Relaxed structures from a DFT study of CH3CH2CH2CH3 adsorbed on Mo(110)

They can include metastable forms and reference structures, such as a clean host or a free molecule. Learned potentials proposed many of the starting structures, and made any amorphous part.

A slab (C4H10Mo64), relaxed in rev-vdW-DF2 with the first 32 atoms held:
78
Lattice="10.9074 0 0 -3.6358 10.2836 0 0 0 25" pbc="T T F"
Mo 0 0 6
Mo 2.727 0 6
Mo 5.454 0 6
Mo 8.181 0 6
Mo -0.909 2.571 6
Mo 1.818 2.571 6
Mo 4.545 2.571 6
Mo 7.272 2.571 6
Mo -1.818 5.142 6
Mo 0.909 5.142 6
Mo 3.636 5.142 6
Mo 6.363 5.142 6
Mo -2.727 7.713 6
Mo 0 7.713 6
Mo 2.727 7.713 6
Mo 5.454 7.713 6
Mo 0.909 1.285 8.226
Mo 3.636 1.285 8.226
Mo 6.363 1.285 8.226
Mo 9.089 1.285 8.226
Mo 0 3.856 8.226
Mo 2.727 3.856 8.226
Mo 5.454 3.856 8.226
Mo 8.181 3.856 8.226
Mo -0.909 6.427 8.226
Mo 1.818 6.427 8.226
Mo 4.545 6.427 8.226
Mo 7.272 6.427 8.226
Mo -1.818 8.998 8.226
Mo 0.909 8.998 8.226
Mo 3.636 8.998 8.226
Mo 6.363 8.998 8.226
Mo 2.727 0 10.461
Mo 5.453 0.001 10.46
Mo -0.91 2.572 10.467
Mo 1.818 2.57 10.467
Mo 4.545 2.57 10.461
Mo 7.271 2.572 10.461
Mo -1.818 5.142 10.461
Mo 0.91 5.145 10.467
Mo 3.638 5.143 10.467
Mo 6.363 5.141 10.46
Mo -2.726 7.713 10.46
Mo -0.001 7.713 10.46
Mo 2.726 7.712 10.467
Mo 5.454 7.713 10.467
Mo 4.543 10.282 10.467
Mo 7.271 10.281 10.467
Mo 0.91 1.288 12.601
Mo 3.638 1.284 12.601
Mo 6.36 1.294 12.598
Mo 9.091 1.295 12.594
Mo 2.726 3.848 12.595
Mo 5.457 3.848 12.599
Mo -0.001 3.854 12.601
Mo 8.179 3.859 12.601
Mo -0.917 6.428 12.598
Mo 1.81 6.428 12.603
Mo 4.556 6.417 12.599
Mo 7.281 6.422 12.595
Mo -1.811 8.998 12.598
Mo 0.899 9.004 12.594
Mo 3.625 9.009 12.599
Mo 6.371 8.998 12.603
H 4.503 6.547 15.068
H 3.668 8.891 15.055
H 1.974 6.916 15.189
H 6.196 8.524 15.2
H 2.475 5.401 15.993
C 2.558 6.497 16.037
C 4.004 6.965 15.981
C 4.16 8.481 15.975
C 5.606 8.95 16.039
H 5.688 10.045 15.987
H 4.577 6.535 16.822
H 3.579 8.918 16.807
H 2.06 6.846 16.955
H 6.095 8.609 16.965

A slab (C4H10Mo64), relaxed in rev-vdW-DF2 with the first 32 atoms held:
78
Lattice="10.9074 0 0 -3.6358 10.2836 0 0 0 25" pbc="T T F"
Mo 0 0 6
Mo 2.727 0 6
Mo 5.454 0 6
Mo 8.181 0 6
Mo -0.909 2.571 6
Mo 1.818 2.571 6
Mo 4.545 2.571 6
Mo 7.272 2.571 6
Mo -1.818 5.142 6
Mo 0.909 5.142 6
Mo 3.636 5.142 6
Mo 6.363 5.142 6
Mo -2.727 7.713 6
Mo 0 7.713 6
Mo 2.727 7.713 6
Mo 5.454 7.713 6
Mo 0.909 1.285 8.226
Mo 3.636 1.285 8.226
Mo 6.363 1.285 8.226
Mo 9.089 1.285 8.226
Mo 0 3.856 8.226
Mo 2.727 3.856 8.226
Mo 5.454 3.856 8.226
Mo 8.181 3.856 8.226
Mo -0.909 6.427 8.226
Mo 1.818 6.427 8.226
Mo 4.545 6.427 8.226
Mo 7.272 6.427 8.226
Mo -1.818 8.998 8.226
Mo 0.909 8.998 8.226
Mo 3.636 8.998 8.226
Mo 6.363 8.998 8.226
Mo 0.001 -0.001 10.466
Mo 2.727 -0.001 10.461
Mo 5.453 0 10.461
Mo 8.18 0.001 10.467
Mo -0.909 2.574 10.467
Mo 1.819 2.572 10.466
Mo 4.545 2.57 10.46
Mo 7.271 2.571 10.462
Mo 0.908 5.141 10.467
Mo 3.636 5.142 10.467
Mo 6.363 5.141 10.46
Mo 9.088 5.141 10.461
Mo -2.727 7.712 10.461
Mo -0.001 7.713 10.461
Mo 2.724 7.711 10.467
Mo 5.453 7.71 10.467
Mo 0.908 1.275 12.593
Mo 3.638 1.277 12.599
Mo 6.36 1.287 12.601
Mo 9.088 1.282 12.601
Mo 2.738 3.845 12.598
Mo -0.009 3.857 12.605
Mo 5.462 3.851 12.596
Mo 8.171 3.856 12.597
Mo -0.919 6.434 12.593
Mo 1.807 6.436 12.601
Mo 4.552 6.426 12.601
Mo 7.277 6.427 12.599
Mo -1.817 8.995 12.602
Mo 0.905 9.006 12.598
Mo 3.636 9.005 12.596
Mo 6.362 8.999 12.601
H 2.644 3.933 15.087
H 0.111 4.303 15.134
H 1.805 6.275 15.066
H 4.324 5.917 15.28
H 0.589 2.777 15.936
C 0.671 3.872 15.994
C 2.117 4.343 15.987
C 2.269 5.86 15.998
C 3.712 6.33 16.107
H 3.791 7.427 16.068
H 2.663 3.908 16.843
H 1.662 6.289 16.815
H 0.142 4.212 16.899
H 4.175 5.983 17.045

A slab (C4H10Mo64), relaxed in rev-vdW-DF2 with the first 32 atoms held:
78
Lattice="10.9074 0 0 -3.6358 10.2836 0 0 0 25" pbc="T T F"
Mo 0 0 6
Mo 2.727 0 6
Mo 5.454 0 6
Mo 8.181 0 6
Mo -0.909 2.571 6
Mo 1.818 2.571 6
Mo 4.545 2.571 6
Mo 7.272 2.571 6
Mo -1.818 5.142 6
Mo 0.909 5.142 6
Mo 3.636 5.142 6
Mo 6.363 5.142 6
Mo -2.727 7.713 6
Mo 0 7.713 6
Mo 2.727 7.713 6
Mo 5.454 7.713 6
Mo 0.909 1.285 8.226
Mo 3.636 1.285 8.226
Mo 6.363 1.285 8.226
Mo 9.089 1.285 8.226
Mo 0 3.856 8.226
Mo 2.727 3.856 8.226
Mo 5.454 3.856 8.226
Mo 8.181 3.856 8.226
Mo -0.909 6.427 8.226
Mo 1.818 6.427 8.226
Mo 4.545 6.427 8.226
Mo 7.272 6.427 8.226
Mo -1.818 8.998 8.226
Mo 0.909 8.998 8.226
Mo 3.636 8.998 8.226
Mo 6.363 8.998 8.226
Mo 0 0 10.463
Mo 2.728 0.003 10.467
Mo 5.455 -0.001 10.465
Mo 8.182 0 10.459
Mo -0.908 2.57 10.46
Mo 1.815 2.572 10.462
Mo 4.544 2.573 10.464
Mo 7.268 2.573 10.467
Mo -1.817 5.14 10.464
Mo 0.909 5.142 10.461
Mo 3.64 5.139 10.463
Mo 6.361 5.142 10.464
Mo 0.001 7.714 10.465
Mo 2.728 7.712 10.461
Mo 5.453 7.714 10.462
Mo 8.178 7.71 10.467
Mo 0.905 1.285 12.6
Mo 3.625 1.28 12.593
Mo 6.371 1.266 12.59
Mo 9.093 1.286 12.6
Mo 0.001 3.857 12.603
Mo 2.713 3.854 12.59
Mo 5.442 3.865 12.637
Mo 8.198 3.859 12.584
Mo -0.907 6.428 12.601
Mo 1.817 6.427 12.6
Mo 4.544 6.439 12.591
Mo 7.275 6.436 12.597
Mo -1.818 8.998 12.605
Mo 0.908 8.994 12.599
Mo 3.637 8.994 12.6
Mo 6.362 9.001 12.6
H 5.923 3.461 14.71
H 6.406 1.12 15.405
H 4.595 4.421 15.479
H 4.071 2.077 15.67
C 5.435 3.741 15.697
H 6.794 5.408 16.021
C 4.91 2.436 16.295
C 5.966 1.339 16.399
C 6.502 4.466 16.509
H 7.411 3.857 16.626
H 5.533 0.399 16.769
H 6.795 1.619 17.065
H 4.484 2.649 17.291
H 6.121 4.707 17.514

A slab (C4H10Mo64), relaxed in rev-vdW-DF2 with the first 32 atoms held:
78
Lattice="10.9074 0 0 -3.6358 10.2836 0 0 0 25" pbc="T T F"
Mo 0 0 6
Mo 2.727 0 6
Mo 5.454 0 6
Mo 8.181 0 6
Mo -0.909 2.571 6
Mo 1.818 2.571 6
Mo 4.545 2.571 6
Mo 7.272 2.571 6
Mo -1.818 5.142 6
Mo 0.909 5.142 6
Mo 3.636 5.142 6
Mo 6.363 5.142 6
Mo -2.727 7.713 6
Mo 0 7.713 6
Mo 2.727 7.713 6
Mo 5.454 7.713 6
Mo 0.909 1.285 8.226
Mo 3.636 1.285 8.226
Mo 6.363 1.285 8.226
Mo 9.089 1.285 8.226
Mo 0 3.856 8.226
Mo 2.727 3.856 8.226
Mo 5.454 3.856 8.226
Mo 8.181 3.856 8.226
Mo -0.909 6.427 8.226
Mo 1.818 6.427 8.226
Mo 4.545 6.427 8.226
Mo 7.272 6.427 8.226
Mo -1.818 8.998 8.226
Mo 0.909 8.998 8.226
Mo 3.636 8.998 8.226
Mo 6.363 8.998 8.226
Mo 8.18 0 10.461
Mo 10.906 -0.001 10.464
Mo -0.909 2.571 10.461
Mo 1.817 2.57 10.464
Mo 4.545 2.571 10.466
Mo 7.272 2.572 10.464
Mo -1.817 5.143 10.464
Mo 0.909 5.142 10.461
Mo 3.637 5.144 10.464
Mo 6.363 5.143 10.466
Mo -2.727 7.713 10.466
Mo 0 7.712 10.465
Mo 2.727 7.713 10.461
Mo 5.454 7.714 10.465
Mo -0.91 10.282 10.466
Mo 1.817 10.282 10.464
Mo 0.909 1.292 12.595
Mo 3.637 1.287 12.601
Mo 6.363 1.285 12.601
Mo 9.088 1.292 12.595
Mo 8.18 3.85 12.595
Mo 0.001 3.851 12.596
Mo 2.727 3.857 12.601
Mo 5.452 3.855 12.601
Mo -0.897 6.421 12.605
Mo 1.823 6.429 12.596
Mo 4.539 6.424 12.598
Mo 7.266 6.423 12.598
Mo -1.813 9.003 12.597
Mo 0.914 9.001 12.599
Mo 3.629 8.997 12.595
Mo 6.35 9.005 12.605
H -0.817 6.641 15.181
H 7.549 6.62 15.176
H -2.143 8.82 15.187
H 6.222 8.795 15.166
H -1.466 5.208 16.023
H 6.862 10.228 16.016
C -1.408 6.305 16.063
C 8.125 6.957 16.072
C -2.729 8.479 16.076
C 6.804 9.131 16.053
H -0.818 6.592 16.948
H 7.537 6.601 16.937
H -2.152 8.832 16.949
H 6.205 8.842 16.932

A slab (C4H10Mo64), relaxed in rev-vdW-DF2 with the first 32 atoms held:
78
Lattice="10.9074 0 0 -3.6358 10.2836 0 0 0 25" pbc="T T F"
Mo 0 0 6
Mo 2.727 0 6
Mo 5.454 0 6
Mo 8.181 0 6
Mo -0.909 2.571 6
Mo 1.818 2.571 6
Mo 4.545 2.571 6
Mo 7.272 2.571 6
Mo -1.818 5.142 6
Mo 0.909 5.142 6
Mo 3.636 5.142 6
Mo 6.363 5.142 6
Mo -2.727 7.713 6
Mo 0 7.713 6
Mo 2.727 7.713 6
Mo 5.454 7.713 6
Mo 0.909 1.285 8.226
Mo 3.636 1.285 8.226
Mo 6.363 1.285 8.226
Mo 9.089 1.285 8.226
Mo 0 3.856 8.226
Mo 2.727 3.856 8.226
Mo 5.454 3.856 8.226
Mo 8.181 3.856 8.226
Mo -0.909 6.427 8.226
Mo 1.818 6.427 8.226
Mo 4.545 6.427 8.226
Mo 7.272 6.427 8.226
Mo -1.818 8.998 8.226
Mo 0.909 8.998 8.226
Mo 3.636 8.998 8.226
Mo 6.363 8.998 8.226
Mo 5.454 0.001 10.462
Mo 8.181 0 10.461
Mo 10.906 -0.001 10.466
Mo -0.909 2.571 10.461
Mo 1.816 2.57 10.466
Mo 4.547 2.574 10.467
Mo 7.272 2.57 10.46
Mo -1.818 5.142 10.461
Mo 0.909 5.142 10.462
Mo 3.636 5.144 10.466
Mo 6.364 5.142 10.465
Mo 0.001 7.712 10.462
Mo 2.725 7.713 10.461
Mo 5.455 7.713 10.465
Mo 8.18 7.712 10.466
Mo -0.909 10.282 10.466
Mo 0.91 1.29 12.599
Mo 3.637 1.285 12.602
Mo 6.364 1.282 12.598
Mo 9.087 1.292 12.596
Mo 8.187 3.847 12.592
Mo 0.001 3.857 12.601
Mo 2.724 3.856 12.601
Mo 5.452 3.853 12.598
Mo -0.902 6.428 12.596
Mo 1.814 6.428 12.601
Mo 4.533 6.429 12.593
Mo 7.279 6.416 12.607
Mo -1.809 9.002 12.594
Mo 0.91 8.998 12.601
Mo 3.626 9 12.592
Mo 6.36 9.004 12.607
H 7.235 6.301 15.012
H 6.574 8.776 15.086
H 4.86 6.912 15.431
H 5.593 4.428 15.539
C 6.794 6.173 16.037
H 7.249 4.036 16.062
C 6.054 8.606 16.057
H 5.199 9.296 16.099
C 6.401 4.716 16.236
C 5.634 7.149 16.192
H 7.618 6.449 16.719
H 6.777 8.896 16.835
H 5.148 6.988 17.17
H 6.029 4.546 17.258
